Relaxed structures: I41/amd Zr9S2(110) on Fm-3m Na2Se(110)

1 cell of Zr9S2(110) on 4 of Na2Se(110), with [1-1-1] along [1-1-1]; the film is strained by −0.7% and −2.6% in the plane and +1.4% along its normal. The learned potential PET-MAD placed the film on the substrate, for up to three pairs of terminations. DFT then relaxed up to 6 Å on each side of the interface, with the rest of the substrate held and the rest of the film rigid, and the same atoms of each slab alone.

The interface (64 Na, 16 S, 32 Se and 72 Zr atoms), relaxed in r2SCAN+rVV10:
184
Lattice="9.5255 6.7356 0 -9.5255 6.7356 0 0 0 44.8" pbc="T T F"
Na 0.004 1.824 6.535
Se -2.377 3.365 6.542
Se 2.386 3.365 6.542
Na -4.758 4.904 6.542
Na 0.005 4.904 6.542
Na 4.767 4.904 6.542
Na -4.759 8.56 6.535
Na 0.004 8.56 6.535
Na 4.767 8.56 6.535
Se -2.377 10.101 6.542
Se 2.386 10.101 6.542
Na 0.005 11.64 6.542
Se -0.001 0.001 8.781
Se -4.764 6.736 8.781
Se -0.001 6.736 8.781
Se 4.762 6.736 8.781
Na -2.382 1.697 8.87
Na 2.381 1.697 8.87
Na -2.384 5.037 8.867
Na 2.379 5.037 8.867
Na -2.382 8.433 8.87
Na 2.381 8.433 8.87
Na -2.384 11.772 8.867
Na 2.379 11.772 8.867
Na 0 1.684 11.232
Se -2.381 3.368 11.232
Se 2.381 3.368 11.232
Na -4.763 5.052 11.232
Na 0 5.052 11.232
Na 4.763 5.052 11.232
Na -4.763 8.419 11.232
Na 0 8.419 11.232
Na 4.763 8.419 11.232
Se -2.381 10.103 11.232
Se 2.381 10.103 11.232
Na 0 11.787 11.232
Se 0 0 13.613
Na -2.381 1.684 13.613
Na 2.381 1.684 13.613
Na -7.144 5.052 13.613
Na -2.381 5.052 13.613
Na 2.381 5.052 13.613
Na 7.144 5.052 13.613
Se -4.763 6.736 13.613
Se 0 6.736 13.613
Se 4.763 6.736 13.613
Na -2.381 8.419 13.613
Na 2.381 8.419 13.613
Na 0 1.684 15.995
Se -2.381 3.368 15.995
Se 2.381 3.368 15.995
Na -4.763 5.052 15.995
Na 0 5.052 15.995
Na 4.763 5.052 15.995
Na -4.763 8.419 15.995
Na 0 8.419 15.995
Na 4.763 8.419 15.995
Se -2.381 10.103 15.995
Se 2.381 10.103 15.995
Na 0 11.787 15.995
Se 0 0 18.376
Na -2.381 1.684 18.376
Na 2.381 1.684 18.376
Na -7.144 5.052 18.376
Na -2.381 5.052 18.376
Na 2.381 5.052 18.376
Na 7.144 5.052 18.376
Se -4.763 6.736 18.376
Se 0 6.736 18.376
Se 4.763 6.736 18.376
Na -2.381 8.419 18.376
Na 2.381 8.419 18.376
Na 4.719 4.904 20.546
Na 0.097 8.585 20.574
Se 2.407 3.22 20.707
Na -0.07 5.047 20.684
Se -2.41 10.048 20.684
Se 2.413 10.275 20.743
Se -2.338 3.343 20.796
Na -4.665 4.997 20.813
Na -4.727 8.281 20.846
Na -0.085 11.795 20.848
Na -0.023 1.639 20.92
Na 4.793 8.42 20.858
Na 2.239 5.079 22.666
Se 0.37 7.032 22.814
Na -2.995 11.348 23.033
Se -4.508 6.477 23.25
Na 2.507 9.005 23.229
Na -2.005 8.528 23.271
Se 8.908 6.576 23.435
Na -2.275 2.417 23.517
Na -7.291 5.417 23.506
Se 4.559 6.791 23.456
Na -1.779 5.411 23.728
Na -6.695 8.681 23.711
Zr 3.839 4.894 25.335
Zr 6.687 6.63 25.31
Zr 1.396 6.861 25.352
Zr -0.671 11.343 25.511
Zr -4.683 4.449 25.661
Zr -4.133 7.408 25.767
Zr 0.18 0.936 25.959
Zr 0.819 4.019 26.028
Zr 4.201 8.078 26.356
Zr 1.864 10.163 26.537
Zr -3.272 10.353 26.547
Zr -0.923 8.232 26.603
Zr -2.281 2.562 27.127
Zr -1.952 5.447 27.076
Zr -6.662 6.248 27.091
Zr 3.121 2.409 27.232
S 5.213 5.891 27.361
S 0.458 6.167 27.627
S 0.455 12.272 27.599
S -4.296 5.855 27.921
Zr 2.828 5.272 28.102
Zr 7.619 6.444 28.079
Zr 1.867 8.217 28.609
Zr -0.917 10.216 28.619
Zr 4.165 10.359 28.723
Zr -3.207 8.079 28.787
Zr 0.867 1.03 29.049
Zr 0.031 3.898 29.02
Zr 4.844 7.353 29.538
Zr 5.583 4.402 29.578
Zr -0.587 6.968 29.892
Zr 1.519 11.469 29.871
Zr -2.906 4.871 30.029
Zr -5.713 6.844 30.02
Zr -1.926 1.991 30.5
Zr 2.834 2.983 30.515
S 0.462 9.225 30.755
Zr 2.636 5.86 31.066
Zr 7.813 5.854 31.064
S -4.3 8.917 31.057
S 5.22 9.533 31.058
S 0.458 2.487 31.358
Zr 2.834 8.739 31.559
Zr -1.911 9.714 31.554
Zr -5.72 4.877 32.097
Zr -2.885 6.838 32.1
Zr -0.604 4.707 32.28
Zr -8.006 6.999 32.278
Zr 4.898 4.374 32.602
Zr 5.546 7.338 32.601
Zr 0.136 7.741 33.023
Zr 0.776 10.708 33.023
Zr -3.268 3.628 33.347
Zr -5.35 8.082 33.34
Zr -0.963 1.517 33.502
Zr 1.877 3.462 33.501
Zr 7.603 5.41 34.066
Zr 2.844 6.307 34.066
S -4.3 5.859 34.263
S 0.447 5.545 34.536
S 0.475 12.906 34.536
Zr 2.991 9.177 34.634
Zr -2.059 9.275 34.624
S 5.223 5.854 34.851
Zr -6.677 5.367 35.075
Zr -1.925 6.348 35.081
Zr 1.912 1.485 35.63
Zr -0.993 3.491 35.625
Zr 4.223 3.617 35.728
Zr 6.216 8.097 35.729
Zr 0.831 7.668 36.171
Zr 0.093 10.783 36.169
Zr -4.076 4.306 36.526
Zr -4.538 7.404 36.525
Zr 1.529 4.628 36.696
Zr 8.91 7.087 36.691
Zr 6.657 4.993 36.914
Zr 3.784 6.727 36.915
Zr -1.862 8.656 37.533
Zr 2.784 9.795 37.543
S 0.46 2.486 37.747
Zr -2.038 5.721 37.924
Zr -6.549 5.97 37.933
S 5.056 8.812 38.155
S -4.13 9.639 38.152
Zr 2.968 2.268 38.335
Zr -2.043 2.726 38.339
S 0.457 9.227 38.305

The strained slab of I41/amd Zr9S2(110) alone (16 S and 72 Zr atoms), relaxed in r2SCAN+rVV10:
88
Lattice="9.5255 6.7356 0 -9.5255 6.7356 0 0 0 26.88" pbc="T T F"
Zr 3.864 4.874 6.884
Zr 6.621 6.803 6.884
Zr 1.774 7.074 7.088
Zr -0.815 11.339 7.087
Zr -4.515 4.301 7.376
Zr -4.051 7.377 7.376
Zr 0.101 0.842 7.584
Zr 0.858 4.098 7.587
Zr -0.882 8.249 8.144
Zr 1.843 10.163 8.144
Zr 4.285 8.065 8.226
Zr -3.325 10.348 8.227
Zr -1.926 5.457 8.613
Zr -6.641 6.22 8.611
Zr 3.177 2.412 8.847
Zr -2.217 2.53 8.848
S 5.242 5.839 9.029
S 0.495 6.19 9.166
S 0.464 12.223 9.165
S -4.283 5.84 9.512
Zr 2.852 5.276 9.694
Zr 7.633 6.4 9.692
Zr 1.88 8.214 10.224
Zr -0.919 10.198 10.222
Zr -3.197 8.062 10.382
Zr 4.158 10.351 10.382
Zr 0.875 1.018 10.604
Zr 0.083 3.924 10.607
Zr 5.6 4.365 11.209
Zr 4.883 7.313 11.209
Zr -0.556 6.952 11.469
Zr 1.515 11.461 11.467
Zr -2.872 4.859 11.617
Zr -5.696 6.82 11.616
Zr -1.898 1.988 12.109
Zr 2.855 2.953 12.111
S 0.482 9.207 12.366
Zr 2.656 5.842 12.676
Zr 7.833 5.837 12.675
S -4.28 8.899 12.668
S 5.24 9.515 12.668
S 0.478 2.469 12.968
Zr 2.853 8.721 13.17
Zr -1.892 9.696 13.165
Zr -5.7 4.859 13.708
Zr -2.865 6.82 13.711
Zr -0.584 4.69 13.891
Zr -7.986 6.981 13.889
Zr 4.918 4.356 14.213
Zr 5.566 7.32 14.211
Zr 0.156 7.723 14.633
Zr 0.795 10.69 14.634
Zr -3.248 3.611 14.957
Zr -5.331 8.064 14.951
Zr -0.944 1.499 15.113
Zr 1.897 3.444 15.111
Zr 7.623 5.392 15.677
Zr 2.864 6.29 15.677
S -4.28 5.841 15.873
S 0.467 5.527 16.146
S 0.495 12.888 16.147
Zr 3.011 9.159 16.244
Zr -2.039 9.257 16.235
S 5.243 5.837 16.462
Zr -6.657 5.349 16.686
Zr -1.905 6.33 16.692
Zr 1.932 1.467 17.241
Zr -0.973 3.474 17.236
Zr 4.243 3.599 17.338
Zr 6.236 8.079 17.34
Zr 0.851 7.65 17.782
Zr 0.113 10.765 17.78
Zr -4.056 4.289 18.137
Zr -4.518 7.387 18.136
Zr 1.549 4.61 18.307
Zr 8.93 7.069 18.302
Zr 6.676 4.975 18.525
Zr 3.804 6.709 18.526
Zr -1.842 8.638 19.144
Zr 2.803 9.777 19.153
S 0.48 2.468 19.358
Zr -2.018 5.704 19.534
Zr -6.529 5.952 19.544
S 5.075 8.794 19.765
S -4.11 9.621 19.763
Zr 2.988 2.251 19.946
Zr -2.024 2.708 19.95
S 0.476 9.209 19.916

The interface (64 Na, 16 S, 32 Se and 72 Zr atoms), relaxed in r2SCAN+rVV10:
184
Lattice="9.5255 6.7356 0 -9.5255 6.7356 0 0 0 44.8" pbc="T T F"
Na 0.004 1.824 6.656
Se -2.377 3.365 6.663
Se 2.386 3.365 6.663
Na -4.758 4.904 6.663
Na 0.005 4.904 6.663
Na 4.767 4.904 6.663
Na -4.759 8.56 6.656
Na 0.004 8.56 6.656
Na 4.767 8.56 6.656
Se -2.377 10.101 6.663
Se 2.386 10.101 6.663
Na 0.005 11.64 6.663
Se -0.001 0.001 8.902
Se -4.764 6.736 8.902
Se -0.001 6.736 8.902
Se 4.762 6.736 8.902
Na -2.382 1.697 8.991
Na 2.381 1.697 8.991
Na -2.384 5.037 8.988
Na 2.379 5.037 8.988
Na -2.382 8.433 8.991
Na 2.381 8.433 8.991
Na -2.384 11.772 8.988
Na 2.379 11.772 8.988
Na 0 1.684 11.353
Se -2.381 3.368 11.353
Se 2.381 3.368 11.353
Na -4.763 5.052 11.353
Na 0 5.052 11.353
Na 4.763 5.052 11.353
Na -4.763 8.419 11.353
Na 0 8.419 11.353
Na 4.763 8.419 11.353
Se -2.381 10.103 11.353
Se 2.381 10.103 11.353
Na 0 11.787 11.353
Se 0 0 13.734
Na -2.381 1.684 13.734
Na 2.381 1.684 13.734
Na -7.144 5.052 13.734
Na -2.381 5.052 13.734
Na 2.381 5.052 13.734
Na 7.144 5.052 13.734
Se -4.763 6.736 13.734
Se 0 6.736 13.734
Se 4.763 6.736 13.734
Na -2.381 8.419 13.734
Na 2.381 8.419 13.734
Na 0 1.684 16.116
Se -2.381 3.368 16.116
Se 2.381 3.368 16.116
Na -4.763 5.052 16.116
Na 0 5.052 16.116
Na 4.763 5.052 16.116
Na -4.763 8.419 16.116
Na 0 8.419 16.116
Na 4.763 8.419 16.116
Se -2.381 10.103 16.116
Se 2.381 10.103 16.116
Na 0 11.787 16.116
Se 0 0 18.497
Na -2.381 1.684 18.497
Na 2.381 1.684 18.497
Na -7.144 5.052 18.497
Na -2.381 5.052 18.497
Na 2.381 5.052 18.497
Na 7.144 5.052 18.497
Se -4.763 6.736 18.497
Se 0 6.736 18.497
Se 4.763 6.736 18.497
Na -2.381 8.419 18.497
Na 2.381 8.419 18.497
Na -0.058 4.86 20.625
Na 0.046 11.606 20.714
Na -4.694 4.968 20.78
Na -4.811 8.495 20.784
Se -2.42 10.114 20.832
Se 2.463 10.052 20.841
Se -2.368 3.317 20.949
Se 2.32 3.395 20.913
Na 4.685 5.027 20.907
Na 4.832 8.368 20.923
Na -0.049 1.577 21.003
Na -0.009 8.406 21.002
Se -4.615 6.771 22.954
Na 7.036 5.188 23.064
Na 2.01 5.353 23.06
Se -0.005 13.045 23.076
Na -6.918 5.206 23.223
Na -2.106 5.406 23.197
Na 2.515 8.577 23.244
Na -2.521 8.715 23.362
Na 2.325 1.864 23.495
Se 4.636 6.584 23.682
Na 6.983 8.486 23.728
Se -0.004 7.397 23.79
Zr 0.138 10.733 25.127
Zr 4.575 4.037 25.174
S -2.384 3.907 25.31
S 2.563 10.157 25.402
S 2.128 4.269 25.498
Zr 0.055 0.428 25.619
Zr -4.752 7.265 25.566
S -2.418 10.556 25.581
Zr -0.081 3.241 26.033
Zr -4.717 4.368 26.031
Zr 0.926 6.564 26.331
Zr 3.868 7.88 26.361
Zr 6.134 6.041 26.819
Zr -1.278 8.434 26.824
Zr 2.696 2.052 26.945
Zr -7.41 5.685 26.934
Zr -2.757 2.324 27.386
Zr -2.015 5.432 27.382
Zr 3.36 5.004 27.801
Zr 1.434 9.472 27.763
Zr -3.803 9.611 27.833
Zr -0.913 11.567 27.852
Zr 0.026 0.983 28.448
Zr -4.747 6.722 28.413
S 2.4 7.245 28.61
Zr 0.194 3.89 28.938
Zr -4.955 3.851 28.985
S 7.179 6.909 28.986
S -2.379 7.565 28.976
S -7.115 7.231 29.199
Zr 0.039 6.752 29.397
Zr 4.761 7.709 29.41
Zr 5.745 4.839 29.989
Zr -0.933 9.616 29.997
Zr 3.437 2.725 30.143
Zr 1.372 11.748 30.148
Zr -1.999 2.387 30.484
Zr -2.717 5.347 30.484
Zr 2.768 5.757 30.905
Zr 2.045 8.716 30.903
Zr 8.228 6.084 31.231
Zr -3.414 8.383 31.232
Zr 0.991 1.49 31.415
Zr -5.708 6.246 31.412
Zr -4.74 3.369 31.948
Zr 0.028 4.366 31.948
S -2.352 10.604 32.146
S 2.411 3.56 32.448
S 2.405 10.912 32.449
Zr -0.178 7.239 32.457
Zr 4.998 7.234 32.455
S -2.357 3.866 32.748
Zr 4.8 4.357 32.945
Zr 0.019 10.118 32.95
Zr -8.537 6.25 33.49
Zr -5.699 8.222 33.493
Zr -1.314 1.617 33.625
Zr -3.404 6.11 33.629
Zr 2.075 5.736 33.956
Zr 2.737 8.731 33.956
Zr 7.556 5.352 34.468
Zr -2.742 9.11 34.463
Zr 1.308 2.711 34.731
Zr -6.033 5.024 34.739
Zr -3.769 2.89 34.874
Zr -0.948 4.843 34.875
Zr 4.8 6.709 35.393
Zr 0.019 7.76 35.396
S -7.118 7.24 35.58
S -2.338 6.861 35.928
S 7.155 7.612 35.927
S 2.409 7.232 36.142
Zr 4.564 3.846 36.24
Zr 0.278 10.621 36.244
Zr 0.038 0.137 36.436
Zr -4.749 7.595 36.436
Zr 1.436 4.981 36.912
Zr 3.379 9.485 36.91
Zr -0.966 2.912 36.961
Zr -3.741 4.822 36.957
Zr 6.833 5.549 37.499
Zr -2.031 8.934 37.487
Zr 2.153 1.999 37.712
Zr -6.874 5.748 37.716
Zr -1.076 5.997 38.015
Zr 5.886 8.478 38.009
Zr 3.889 6.371 38.184
Zr 0.926 8.093 38.181

The strained slab of I41/amd Zr9S2(110) alone (16 S and 72 Zr atoms), relaxed in r2SCAN+rVV10:
88
Lattice="9.5255 6.7356 0 -9.5255 6.7356 0 0 0 26.88" pbc="T T F"
Zr 4.637 3.715 6.925
Zr 0.144 10.746 6.924
S -2.37 3.863 6.97
S 2.229 4.303 7.188
S 2.553 10.156 7.183
Zr 0.227 0.451 7.339
Zr -4.97 7.269 7.339
S -2.372 10.597 7.513
Zr -0.053 3.268 7.656
Zr -4.689 4.454 7.651
Zr 0.969 6.374 8.286
Zr 3.816 8.089 8.289
Zr 6.053 6.003 8.624
Zr -1.271 8.456 8.624
Zr 2.66 2.074 8.734
Zr -7.402 5.647 8.735
Zr -2.729 2.322 9.081
Zr -2.015 5.402 9.081
Zr 3.415 5.001 9.54
Zr 1.366 9.458 9.538
Zr -3.819 9.589 9.64
Zr -0.924 11.605 9.64
Zr 0.03 1.003 10.176
Zr -4.773 6.721 10.177
S 2.391 7.23 10.429
Zr -4.936 3.832 10.665
Zr 0.191 3.893 10.667
S 7.177 6.929 10.737
S -2.394 7.531 10.737
S -7.135 7.231 10.992
Zr 0.016 6.742 11.191
Zr 4.768 7.717 11.19
Zr 5.733 4.838 11.758
Zr -0.949 9.62 11.76
Zr 3.428 2.718 11.922
Zr 1.353 11.743 11.923
Zr -2.014 2.382 12.249
Zr -2.733 5.343 12.25
Zr 2.753 5.752 12.671
Zr 2.03 8.711 12.668
Zr 8.213 6.079 12.997
Zr -3.429 8.379 12.997
Zr 0.975 1.485 13.181
Zr -5.723 6.241 13.178
Zr -4.756 3.364 13.713
Zr 0.012 4.361 13.713
S -2.368 10.599 13.911
S 2.396 3.555 14.214
Zr -0.194 7.234 14.222
Zr 4.983 7.229 14.22
S 2.39 10.907 14.214
S -2.372 3.861 14.514
Zr 4.784 4.352 14.71
Zr 0.004 10.113 14.716
Zr -8.552 6.245 15.256
Zr -5.715 8.217 15.259
Zr -1.329 1.612 15.39
Zr -3.419 6.106 15.395
Zr 2.06 5.731 15.721
Zr 2.721 8.726 15.721
Zr 7.54 5.347 16.234
Zr -2.757 9.105 16.229
Zr 1.293 2.706 16.497
Zr -6.048 5.019 16.505
Zr -3.784 2.885 16.64
Zr -0.963 4.839 16.641
Zr 4.785 6.704 17.158
Zr 0.003 7.755 17.161
S -7.134 7.235 17.345
S -2.353 6.856 17.693
S 7.139 7.607 17.692
S 2.394 7.227 17.908
Zr 4.548 3.841 18.005
Zr 0.263 10.616 18.009
Zr 0.023 0.132 18.201
Zr -4.765 7.59 18.202
Zr -0.981 2.908 18.726
Zr -3.756 4.817 18.723
Zr 1.42 4.977 18.677
Zr 3.364 9.48 18.676
Zr 6.817 5.544 19.265
Zr -2.047 8.929 19.253
Zr 2.138 1.994 19.477
Zr -6.889 5.743 19.481
Zr -1.092 5.992 19.78
Zr 5.871 8.473 19.775
Zr 3.873 6.366 19.95
Zr 0.911 8.088 19.947

The interface (64 Na, 16 S, 32 Se and 72 Zr atoms), relaxed in r2SCAN+rVV10:
184
Lattice="9.5255 6.7356 0 -9.5255 6.7356 0 0 0 46.08" pbc="T T F"
Na 0.004 1.824 6.885
Se -2.377 3.365 6.892
Se 2.386 3.365 6.892
Na -4.758 4.904 6.892
Na 0.005 4.904 6.892
Na 4.767 4.904 6.892
Na -4.759 8.56 6.885
Na 0.004 8.56 6.885
Na 4.767 8.56 6.885
Se -2.377 10.101 6.892
Se 2.386 10.101 6.892
Na 0.005 11.64 6.892
Se -0.001 0.001 9.132
Se -4.764 6.736 9.132
Se -0.001 6.736 9.132
Se 4.762 6.736 9.132
Na -2.382 1.697 9.221
Na 2.381 1.697 9.221
Na -2.384 5.037 9.217
Na 2.379 5.037 9.217
Na -2.382 8.433 9.221
Na 2.381 8.433 9.221
Na -2.384 11.772 9.217
Na 2.379 11.772 9.217
Na 0 1.684 11.582
Se -2.381 3.368 11.582
Se 2.381 3.368 11.582
Na -4.763 5.052 11.582
Na 0 5.052 11.582
Na 4.763 5.052 11.582
Na -4.763 8.419 11.582
Na 0 8.419 11.582
Na 4.763 8.419 11.582
Se -2.381 10.103 11.582
Se 2.381 10.103 11.582
Na 0 11.787 11.582
Se 0 0 13.964
Na -2.381 1.684 13.964
Na 2.381 1.684 13.964
Na -7.144 5.052 13.964
Na -2.381 5.052 13.964
Na 2.381 5.052 13.964
Na 7.144 5.052 13.964
Se -4.763 6.736 13.964
Se 0 6.736 13.964
Se 4.763 6.736 13.964
Na -2.381 8.419 13.964
Na 2.381 8.419 13.964
Na 0 1.684 16.345
Se -2.381 3.368 16.345
Se 2.381 3.368 16.345
Na -4.763 5.052 16.345
Na 0 5.052 16.345
Na 4.763 5.052 16.345
Na -4.763 8.419 16.345
Na 0 8.419 16.345
Na 4.763 8.419 16.345
Se -2.381 10.103 16.345
Se 2.381 10.103 16.345
Na 0 11.787 16.345
Se 0 0 18.727
Na -2.381 1.684 18.727
Na 2.381 1.684 18.727
Na -7.144 5.052 18.727
Na -2.381 5.052 18.727
Na 2.381 5.052 18.727
Na 7.144 5.052 18.727
Se -4.763 6.736 18.727
Se 0 6.736 18.727
Se 4.763 6.736 18.727
Na -2.381 8.419 18.727
Na 2.381 8.419 18.727
Se 2.344 3.342 20.999
Na -0.098 5.013 21.043
Na 0.111 8.469 21.03
Se -2.333 10.127 20.999
Na -0.059 1.637 21.119
Na 4.789 5.029 21.131
Na -4.781 8.454 21.11
Na 4.716 8.462 21.145
Na 0.072 11.842 21.111
Se -2.388 3.334 21.215
Na -4.712 5.019 21.158
Se 2.396 10.144 21.208
Na -2.185 8.423 23.136
Na 2.19 4.976 23.182
Se -9.517 6.734 23.419
Na 2.169 1.782 23.547
Se -4.404 6.686 23.48
Se 4.375 6.818 23.483
Na -2.077 11.608 23.557
Na -7.135 5.249 23.819
Se 0.01 6.736 23.758
Na 7.131 8.191 23.774
Na 2.031 8.746 23.817
Na -2.011 4.713 23.853
Zr 4.535 4.874 25.437
Zr -4.477 8.659 25.442
Zr -4.242 5.712 26.098
Zr 4.287 7.832 26.096
Zr 1.286 5.718 26.178
Zr -1.212 7.824 26.173
Zr 2.393 3.076 26.687
Zr -2.333 10.465 26.695
S -4.729 3.402 26.979
Zr 6.843 6.578 27.009
Zr -6.783 6.96 27.034
S -0.037 3.7 27.151
S 0.098 9.847 27.154
Zr -2.404 2.765 27.485
Zr 2.469 10.77 27.488
S 4.793 3.401 27.58
Zr -1.409 5.755 28.147
Zr 1.475 7.787 28.144
Zr 3.678 5.628 28.37
Zr -3.608 7.913 28.374
Zr 0.417 1.531 28.645
Zr -0.35 12.02 28.635
Zr -4.378 4.874 29.113
Zr 4.446 8.664 29.109
Zr 1.067 4.537 29.46
Zr -0.998 9.008 29.462
Zr 3.373 2.404 29.604
Zr 6.218 4.398 29.605
Zr -7.135 6.274 30.042
Zr 7.202 7.268 30.036
S 0.034 6.772 30.306
Zr -2.107 3.376 30.545
Zr 2.178 10.163 30.545
S 4.806 6.473 30.63
S -4.736 7.068 30.629
S 0.033 0.037 30.897
Zr -2.337 6.26 31.128
Zr 2.407 7.28 31.127
Zr 3.384 4.392 31.643
Zr -3.315 9.148 31.647
Zr 1.089 2.256 31.829
Zr -1.02 11.286 31.823
Zr -5.089 4.884 32.154
Zr 5.155 8.659 32.154
Zr 0.397 5.294 32.575
Zr -0.326 8.252 32.573
Zr 5.857 5.62 32.901
Zr -5.785 7.92 32.901
Zr -1.381 1.026 33.085
Zr -8.079 5.782 33.082
Zr -2.344 3.903 33.617
Zr 2.414 9.641 33.617
S 4.801 3.401 33.853
S 0.042 3.107 34.079
S 0.033 10.439 34.078
Zr -2.551 6.795 34.197
Zr 2.628 6.753 34.197
S -4.727 3.403 34.415
Zr 2.423 3.907 34.663
Zr -2.346 9.64 34.666
Zr 1.451 1.038 35.113
Zr 8.151 5.776 35.112
Zr -5.735 5.667 35.295
Zr 5.802 7.87 35.293
Zr -0.33 5.254 35.666
Zr 0.396 8.286 35.666
Zr 5.203 4.878 36.097
Zr -5.131 8.651 36.092
Zr -1.109 2.221 36.318
Zr 1.17 11.328 36.326
Zr -3.318 4.403 36.585
Zr 3.378 9.132 36.582
S 0.046 0.053 37.185
Zr 2.356 6.08 37.166
Zr -2.285 7.461 37.158
Zr 1.819 3.16 37.61
S 4.725 7.013 37.644
Zr -1.741 10.374 37.632
S -4.646 6.521 37.651
S 0.034 6.772 37.868
Zr 7.198 6.389 38.057
Zr -7.11 7.152 38.067
Zr -0.803 4.362 38.504
Zr -6.113 4.485 38.506
Zr 6.177 9.052 38.506
Zr 0.884 9.179 38.507
Zr -0.326 1.551 39.32
Zr 0.389 11.998 39.314

The strained slab of I41/amd Zr9S2(110) alone (16 S and 72 Zr atoms), relaxed in r2SCAN+rVV10:
88
Lattice="9.5255 6.7356 0 -9.5255 6.7356 0 0 0 28" pbc="T T F"
Zr 4.362 4.872 7.043
Zr -4.282 8.675 7.045
Zr 1.424 5.658 7.843
Zr -1.337 7.891 7.845
Zr -3.822 5.859 7.888
Zr 3.906 7.689 7.888
Zr 2.441 2.985 8.283
Zr -2.355 10.564 8.281
S -4.72 3.406 8.446
Zr 6.675 6.594 8.64
Zr -6.593 6.954 8.638
S -0.013 3.659 8.771
S 0.099 9.891 8.77
Zr -2.399 2.754 9.171
S 4.806 3.409 9.229
Zr 2.486 10.796 9.171
Zr -1.358 5.766 9.819
Zr 1.443 7.784 9.818
Zr 3.65 5.585 10.06
Zr -3.565 7.965 10.059
Zr 0.478 1.501 10.242
Zr -0.393 12.049 10.242
Zr -4.369 4.889 10.687
Zr 4.454 8.661 10.687
Zr 1.068 4.514 11.093
Zr -0.984 9.035 11.091
Zr 3.377 2.396 11.254
Zr 6.234 4.417 11.256
Zr -7.122 6.26 11.659
Zr 7.207 7.29 11.659
S 0.043 6.775 11.962
Zr -2.112 3.389 12.185
Zr 2.195 10.161 12.184
S 4.813 6.496 12.264
S -4.728 7.053 12.263
S 0.042 0.041 12.514
Zr -2.333 6.268 12.778
Zr 2.419 7.282 12.777
Zr 3.392 4.396 13.277
Zr -3.307 9.152 13.281
Zr 1.097 2.26 13.462
Zr -1.012 11.29 13.457
Zr -5.081 4.888 13.787
Zr 5.163 8.664 13.787
Zr 0.405 5.298 14.208
Zr -0.318 8.256 14.206
Zr 5.865 5.625 14.534
Zr -5.777 7.924 14.535
Zr -1.372 1.03 14.718
Zr -8.071 5.786 14.715
Zr -2.335 3.907 15.251
Zr 2.422 9.646 15.251
S 4.809 3.406 15.486
S 0.05 3.111 15.712
S 0.041 10.443 15.712
Zr -2.543 6.799 15.831
Zr 2.636 6.757 15.83
S -4.719 3.407 16.048
Zr 2.431 3.912 16.296
Zr -2.338 9.645 16.299
Zr 1.459 1.042 16.746
Zr 8.159 5.78 16.745
Zr -5.727 5.671 16.928
Zr 5.81 7.875 16.927
Zr -0.322 5.258 17.299
Zr 0.404 8.29 17.299
Zr 5.211 4.883 17.73
Zr -5.123 8.655 17.725
Zr -1.101 2.225 17.952
Zr 1.178 11.332 17.959
Zr -3.31 4.407 18.218
Zr 3.386 9.136 18.215
S 0.055 0.057 18.819
Zr 2.364 6.085 18.799
Zr -2.277 7.466 18.792
Zr 1.827 3.164 19.243
S -4.638 6.525 19.284
S 4.733 7.017 19.277
Zr -1.733 10.378 19.265
S 0.043 6.777 19.501
Zr 7.206 6.394 19.691
Zr -7.101 7.156 19.7
Zr -0.794 4.366 20.137
Zr -6.105 4.489 20.14
Zr 6.185 9.056 20.139
Zr 0.892 9.183 20.141
Zr 0.397 12.002 20.947
Zr -0.318 1.555 20.954
